Relaxed surfaces of BiAsO4 (P21/c)

Miller indices refer to the conventional cell with roughly a = 6.7 Å, b = 7.2 Å, c = 8.3 Å, beta = 126.8°. A slab's termination, or an adsorbate's site, needn't be the most stable one. Unless it was free, the lattice is the bulk crystal's, which may come from another functional.

A (011) slab (12 As, 12 Bi and 48 O atoms), relaxed in r2SCAN:
72
Lattice="6.743 0 0 1.7878 9.8151 0 0 0 30.1088" pbc="T T F"
O 4.575 2.125 7.295
O 6.616 3.944 8.201
Bi 2.61 2.346 8.526
As 5.711 2.568 8.455
O 6.767 1.364 8.995
O 2.829 0.176 9.054
O 2.342 4.662 9.075
O 4.7 6.264 9.103
O 4.49 2.948 9.667
O 6.712 8.203 9.715
Bi 6.815 5.727 9.817
As 3.341 5.739 9.91
O 2.182 6.93 10.282
As 5.461 9.238 10.298
Bi 1.814 9.327 10.623
O 2.335 2.294 10.833
O 4.731 0.497 11.113
O 6.718 3.761 11.345
O 4.345 8.513 11.316
O 3.851 5.109 11.419
Bi 4.355 2.938 11.927
As 1.134 2.714 11.97
O 6.42 6.449 12.066
O 0.327 1.296 12.42
O 8.255 8.485 12.752
O 2.185 3.293 13.154
Bi 4.229 6.936 13.263
As 7.443 7.084 13.261
O 4.355 1.155 13.945
O 4.647 4.686 13.852
O 1.872 6.074 13.897
O 3.865 9.21 14.123
O 6.231 7.551 14.376
Bi 6.673 0.564 14.674
O 6.565 2.931 14.676
As 3.148 0.461 14.874
As 5.382 4.054 15.235
O 1.965 1.584 15.433
Bi 1.858 3.951 15.435
O 4.087 6.78 15.733
O 6.454 5.12 15.986
O 4.176 3.361 16.164
O 1.703 8.257 16.212
O 5.671 9.645 16.257
As 2.876 7.247 16.848
Bi 6.09 7.394 16.845
O 6.346 1.223 16.955
O 2.064 5.846 17.357
O 1.46 3.22 17.688
O 3.898 7.882 18.043
As 0.654 1.802 18.139
Bi 4.176 1.578 18.182
O 6.468 9.222 18.69
O 1.812 0.755 18.764
O 5.973 5.818 18.792
O 3.8 4.018 18.996
O 6.196 2.222 19.276
Bi 1.762 5.004 19.486
As 4.857 5.093 19.811
O 1.394 7.401 19.827
As 6.977 8.592 20.199
Bi 3.504 8.604 20.292
O 4.041 1.568 20.442
O 3.607 6.128 20.393
O 5.618 8.067 21.006
O 7.977 9.669 21.034
O 1.764 3.152 21.114
O 5.702 4.339 21.054
Bi 5.921 2.17 21.582
As 2.82 1.948 21.654
O 1.915 0.571 21.908
O 3.956 2.391 22.814

A (001) slab (8 As, 8 Bi and 32 O atoms), relaxed in r2SCAN:
48
Lattice="6.743 0 0 0 7.2121 0 0 0 27.4199" pbc="T T F"
O 4.977 0.926 7.238
O 4.546 4.983 7.74
O 2.771 2.614 7.921
As 3.656 1.229 8.269
O 2.577 7.183 8.49
Bi 6.666 1.117 8.687
O 0.046 3.527 8.797
Bi 2.589 4.673 8.925
As 5.651 4.752 8.968
O 6.509 6.133 9.444
O 4.69 1.506 9.677
O 4.505 4.417 10.241
O 2.36 2.969 10.666
O 0.335 1.121 11.103
O 2.128 5.804 11.075
As 1.147 2.47 11.755
Bi 4.357 2.666 11.816
O 6.721 3.636 12.03
O 4.385 7.195 12.184
Bi 6.701 6.225 12.304
As 3.177 6.052 12.37
O 2.186 2.032 13.017
O 3.896 4.639 12.965
O 1.964 6.469 13.531
O 6.567 0.743 13.888
O 6.344 5.181 14.403
O 4.635 2.573 14.455
Bi 1.83 0.987 15.116
As 5.354 1.16 15.05
O 4.146 0.017 15.236
O 1.81 3.576 15.39
Bi 4.174 4.546 15.604
As 0.641 4.742 15.665
O 6.403 1.408 16.345
O 1.453 6.092 16.317
O 6.171 4.243 16.754
O 4.026 2.795 17.178
O 3.841 5.706 17.743
O 2.022 1.079 17.976
As 2.88 2.46 18.451
Bi 5.942 2.539 18.495
O 1.741 3.685 18.623
Bi 1.865 6.095 18.733
O 5.954 0.029 18.93
As 4.875 5.983 19.151
O 5.76 4.598 19.498
O 3.985 2.229 19.679
O 3.554 6.287 20.182

A (010) slab (8 As, 8 Bi and 32 O atoms), relaxed in r2SCAN:
48
Lattice="6.743 0 0 1.7878 6.6575 0 0 0 28.8231" pbc="T T F"
O 4.822 1.743 7.494
O 2.295 3.09 7.885
Bi 7.028 1.876 8.401
As 3.433 1.951 8.386
O 1.744 6.164 8.525
O 2.396 0.599 8.594
O 6.551 4.084 9.086
As 7.552 5.343 9.635
O 3.946 2.524 9.923
Bi 4.187 5.203 9.886
O 6.294 6.338 10.256
O 6.837 1.684 10.716
O 1.92 4.957 10.871
O 2.332 0.17 11.509
Bi 4.39 1.426 11.787
O 4.686 4.095 11.818
As 1.176 1.345 11.977
O 2.269 2.544 12.425
O 6.439 5.951 13.09
O 0.262 0.737 13.254
As 5.387 4.651 13.255
Bi 1.847 4.762 13.442
O 6.576 3.462 13.629
O 4.147 4.832 14.361
O 4.384 1.826 14.462
O 1.955 3.195 15.194
Bi 6.684 1.895 15.381
As 3.144 2.007 15.568
O 8.269 5.92 15.57
O 2.092 0.706 15.733
O 6.262 4.114 16.398
As 7.355 5.312 16.846
O 3.845 2.563 17.005
Bi 4.141 5.231 17.036
O 6.199 6.488 17.314
O 6.61 1.7 17.952
O 1.694 4.973 18.107
O 2.237 0.319 18.567
Bi 4.343 1.455 18.937
O 4.585 4.133 18.9
As 0.979 1.314 19.188
O 1.98 2.573 19.737
O 6.134 6.059 20.229
O 6.787 0.494 20.298
As 5.098 4.707 20.437
Bi 1.503 4.782 20.422
O 6.236 3.568 20.938
O 3.709 4.914 21.329

A (111) slab (16 As, 16 Bi and 64 O atoms), relaxed in r2SCAN:
96
Lattice="9.8733 0 0 1.884 10.8324 0 0 0 27.8513" pbc="T T F"
O 9.509 8.326 7.257
Bi 1.526 7.043 7.604
O 2.656 8.89 7.612
O 10.684 4.825 8.31
Bi 2.047 2.536 8.574
O 0.778 0.589 8.662
As 9.111 8.566 8.877
As 3.232 9.815 8.902
O 3.644 4.078 9.013
O 4.888 9.797 9.016
O 2.867 6.705 9.383
O 7.577 8.154 9.424
O 10.273 7.408 9.468
O 9.35 10.097 9.519
O 8.158 4.752 9.587
O 5.506 6.043 9.616
As 9.795 4.521 9.722
O 10.248 2.859 9.886
As 3.957 5.472 9.872
O 3.004 1.67 10.27
O 2.36 9.479 10.335
Bi 6.689 10.287 10.438
O 6.312 1.598 10.546
Bi 9.117 0.539 10.678
Bi 7.137 6.223 11.035
O 10.373 5.192 11.164
O 3.489 5.463 11.517
Bi 1.654 7.103 11.521
O 5.961 8.47 11.486
O 6.016 4.2 11.676
As 6.608 2.582 11.842
As 2.572 1.537 11.918
O 8.278 2.554 12.131
O 0.98 1.029 12.158
O 3.635 0.286 12.347
O 9.301 7.82 12.26
O 7.988 10.289 12.386
O 10.713 10.123 12.655
O 2.718 2.963 12.772
O 3.483 8.345 12.821
As 5.132 8.106 12.921
As 9.254 9.308 13.005
O 5.669 6.49 13.063
O 5.671 2.236 13.236
O 8.215 5.233 13.229
Bi 4.513 4.475 13.419
Bi 9.974 3.636 13.479
O 1.46 5.782 13.567
O 5.692 8.936 14.284
Bi 5.167 0.25 14.373
Bi 2.64 10.243 14.433
O 9.47 1.65 14.616
O 8.811 9.485 14.622
As 7.772 5.41 14.847
O 1.483 8.228 14.788
As 2.02 6.612 14.93
O 3.669 6.373 15.031
O 2.55 0.922 15.08
O 6.312 4.595 15.196
O 1.634 3.6 15.504
O 9.037 4.429 15.466
O 7.725 6.898 15.591
O 6.864 1.331 15.72
O 4.288 2.856 15.694
As 2.696 2.349 15.933
As 8.533 1.304 16.01
O 11.009 10.518 16.176
Bi 5.498 7.615 16.331
O 3.663 9.255 16.335
O 1.191 6.248 16.365
O 6.653 9.526 16.688
Bi 9.889 8.495 16.817
Bi 6.024 3.346 17.174
O 8.829 2.288 17.305
Bi 10.337 4.431 17.414
O 4.792 5.239 17.516
O 2.264 2.216 17.581
O 4.893 1.026 17.965
As 3.195 9.246 17.979
As 7.23 10.197 18.129
O 1.646 8.675 18.235
O 7.676 4.621 18.332
O 8.868 9.966 18.265
O 9.449 6.564 18.427
O 6.752 7.31 18.384
O 4.285 8.013 18.468
O 2.264 4.92 18.836
O 3.508 10.64 18.838
As 3.92 4.902 18.95
As 7.915 6.151 18.974
O 4.49 3.297 19.19
Bi 3.221 1.349 19.277
O 6.341 9.892 19.542
O 4.497 5.828 20.239
Bi 5.626 7.675 20.248
O 7.516 6.392 20.594
